Relaxed crystal structures

Zr4N5 (C2/m), relaxed in r2SCAN:
{"group": "C2/m", "cell": {"a": 13.933, "b": 3.246, "c": 11.41, "beta": 96.36}, "sites": [["Zr", "2a", 0, 0, 0], ["Zr", "4i", 0.9062, 0, 0.2088], ["Zr", "4i", 0.6149, 0, 0.2899], ["Zr", "4i", 0.3054, 0, 0.4076], ["Zr", "2c", 0, 0, 0.5], ["N", "4i", 0.4147, 0, 0.0852], ["N", "4i", 0.0683, 0, 0.1885], ["N", "4i", 0.772, 0, 0.291], ["N", "4i", 0.4599, 0, 0.3615], ["N", "4i", 0.1509, 0, 0.4487]]}

Zr3N4 (C2/m), no spin, relaxed in r2SCAN:
{"group": "C2/m", "cell": {"a": 13.786, "b": 3.26, "c": 11.256, "beta": 125.83}, "sites": [["Zr", "2a", 0, 0, 0], ["Zr", "4i", -0.0016, 0, 0.255], ["Zr", "4i", 0.75, 0, 0.3601], ["Zr", "2d", 0.5, 0, 0.5], ["N", "4i", 0.4515, 0, 0.0989], ["N", "4i", 0.1579, 0, 0.2329], ["N", "4i", 0.9015, 0, 0.3457], ["N", "4i", 0.6246, 0, 0.4362]]}

Zr3N4 (P63/m), relaxed in r2SCAN:
{"group": "P6_3/m", "cell": {"a": 8.734, "c": 3.608}, "sites": [["Zr", "6h", 0.1456, 0.7389, 0.25], ["N", "2c", "1/3", "2/3", 0.25], ["N", "6h", 0.3264, 0.007, 0.25]]}

Zr9N11 (P2/m), relaxed in r2SCAN:
{"group": "P2/m", "cell": {"a": 8.182, "b": 3.218, "c": 10.703, "beta": 89.22}, "sites": [["Zr", "1d", 0.5, 0, 0], ["Zr", "2m", 0.8138, 0, 0.1646], ["Zr", "2m", 0.1587, 0, 0.3013], ["Zr", "2n", 0.4923, 0.5, 0.2722], ["Zr", "2n", 0.8312, 0.5, 0.4316], ["N", "1c", 0, 0, 0.5], ["N", "2n", 0.9825, 0.5, 0.2349], ["N", "2n", 0.6576, 0.5, 0.0889], ["N", "2m", 0.3652, 0, 0.1795], ["N", "2m", 0.6795, 0, 0.3315], ["N", "2n", 0.2919, 0.5, 0.396]]}

Zr9N10 (C2/m), no spin, relaxed in r2SCAN:
{"group": "C2/m", "cell": {"a": 13.969, "b": 3.222, "c": 13.29, "beta": 119.87}, "sites": [["Zr", "2d", 0.5, 0, 0.5], ["Zr", "4i", 0.136, 0, 0.9515], ["Zr", "4i", 0.9552, 0, 0.6933], ["Zr", "4i", 0.3048, 0, 0.2245], ["Zr", "4i", 0.2276, 0, 0.5901], ["N", "4i", 0.8091, 0, 0.7107], ["N", "4i", 0.5512, 0, 0.8224], ["N", "4i", 0.7305, 0, 0.0865], ["N", "4i", 0.3679, 0, 0.5516], ["N", "4i", 0.0945, 0, 0.6407]]}

Zr4N5 (C2/m), no spin, relaxed in r2SCAN:
{"group": "C2/m", "cell": {"a": 13.282, "b": 3.216, "c": 13.797, "beta": 119.87}, "sites": [["Zr", "4i", 0.1266, 0, 0.9415], ["Zr", "4i", 0.959, 0, 0.6842], ["Zr", "4i", 0.2855, 0, 0.2155], ["Zr", "4i", 0.2057, 0, 0.5801], ["N", "4i", 0.8038, 0, 0.6975], ["N", "4i", 0.5512, 0, 0.8176], ["N", "4i", 0.7227, 0, 0.0754], ["N", "4i", 0.3653, 0, 0.5527], ["N", "4i", 0.1179, 0, 0.6745]]}

Zn2Zr7N10 (C2/m), relaxed in r2SCAN:
{"group": "C2/m", "cell": {"a": 16.499, "b": 3.255, "c": 9.641, "beta": 94.52}, "sites": [["Zn", "4i", 0.5189, 0, 0.1288], ["Zr", "2d", 0.5, 0, 0.5], ["Zr", "4i", 0.2056, 0, 0.1181], ["Zr", "4i", 0.865, 0, 0.2892], ["Zr", "4i", 0.6753, 0, 0.4058], ["N", "4i", 0.6358, 0, 0.1944], ["N", "4i", 0.4459, 0, 0.2828], ["N", "4i", 0.2027, 0, 0.9013], ["N", "4i", 0.0934, 0, 0.4729], ["N", "4i", 0.2666, 0, 0.3619]]}

Zr9N11 (Cm), no spin, relaxed in r2SCAN:
{"group": "Cm", "cell": {"a": 16.727, "b": 3.222, "c": 11.392, "beta": 110.86}, "sites": [["Zr", "2a", 0.2292, 0, 0.1104], ["Zr", "2a", 0.7805, 0, 0.8999], ["Zr", "2a", 0.9295, 0, 0.7849], ["Zr", "2a", 0.9145, 0, 0.2681], ["Zr", "2a", 0.101, 0, 0.7304], ["Zr", "2a", 0.7428, 0, 0.3642], ["Zr", "2a", 0.2607, 0, 0.6334], ["Zr", "2a", 0.584, 0, 0.4494], ["Zr", "2a", 0.4238, 0, 0.5387], ["N", "2a", 0.1932, 0, 0.9095], ["N", "2a", 0.8211, 0, 0.0919], ["N", "2a", 0.6795, 0, 0.1785], ["N", "2a", 0.3539, 0, 0.8381], ["N", "2a", 0.4931, 0, 0.2776], ["N", "2a", 0.5112, 0, 0.7488], ["N", "2a", 0.3326, 0, 0.3365], ["N", "2a", 0.6794, 0, 0.6759], ["N", "2a", 0.175, 0, 0.4327], ["N", "2a", 0.8431, 0, 0.5869], ["N", "2a", 0.0073, 0, 0.5068]]}

ZnZr4N5 (P2/m), relaxed in r2SCAN:
{"group": "P2/m", "cell": {"a": 5.64, "b": 3.263, "c": 15.219, "beta": 95.92}, "sites": [["Zn", "2m", -0.0059, 0, 0.0758], ["Zr", "2m", 0.4278, 0, 0.2234], ["Zr", "2n", 0.9258, 0.5, 0.2374], ["Zr", "2m", 0.8073, 0, 0.4166], ["Zr", "2n", 0.3122, 0.5, 0.415], ["N", "2m", 0.7535, 0, 0.1689], ["N", "2n", 0.2281, 0.5, 0.1646], ["N", "2m", 0.1218, 0, 0.3275], ["N", "2n", 0.6136, 0.5, 0.3237], ["N", "1g", 0.5, 0, 0.5], ["N", "1f", 0, 0.5, 0.5]]}

ZnZr4N5 (P2/m), relaxed in r2SCAN-L:
{"group": "P2/m", "cell": {"a": 5.639, "b": 3.266, "c": 15.256, "beta": 96.01}, "sites": [["Zn", "2m", 0.9819, 0, 0.0748], ["Zr", "2m", 0.4264, 0, 0.2242], ["Zr", "2n", 0.9258, 0.5, 0.238], ["Zr", "2m", 0.8075, 0, 0.4167], ["Zr", "2n", 0.3123, 0.5, 0.4153], ["N", "2m", 0.7519, 0, 0.1692], ["N", "2n", 0.2282, 0.5, 0.166], ["N", "2m", 0.1214, 0, 0.3278], ["N", "2n", 0.6139, 0.5, 0.3242], ["N", "1g", 0.5, 0, 0.5], ["N", "1f", 0, 0.5, 0.5]]}

ZnZr4N5 (Pmm2), relaxed in r2SCAN-L:
{"group": "Pmm2", "cell": {"a": 3.25, "b": 15.362, "c": 5.619}, "sites": [["Zn", "2g", 0, 0.4245, 0], ["Zr", "2g", 0, 0.0911, 0.2906], ["Zr", "2g", 0, 0.2779, 0.6177], ["Zr", "2h", 0.5, 0.092, 0.7876], ["Zr", "2h", 0.5, 0.265, 0.1238], ["N", "1a", 0, 0, 0.6214], ["N", "1c", 0.5, 0, 0.1245], ["N", "2g", 0, 0.1753, 0.9513], ["N", "2g", 0, 0.3327, 0.2773], ["N", "2h", 0.5, 0.1786, 0.4607], ["N", "2h", 0.5, 0.3386, 0.8004]]}
